Relaxed surfaces of AgGa3P2Se2 (P-4m2)

Miller indices refer to the conventional cell with roughly a = 3.9 Å, c = 11.8 Å. A slab's termination, or an adsorbate's site, needn't be the most stable one. Unless it was free, the lattice is the bulk crystal's, which may come from another functional.

A (001) slab (AgGa3P2Se2), relaxed in r2SCAN with the first 4 atoms held:
8
Lattice="3.8925 0 0 0 3.8925 0 0 0 24.4781" pbc="T T F"
P 0 1.946 9.991
Ga 0 0 11.344
P 1.946 0 12.696
Ga 1.946 1.946 14.038
Se 1.946 0 7.19
Ga 1.946 1.946 8.599
Se 0 1.946 15.543
Ag 0 0 17.233
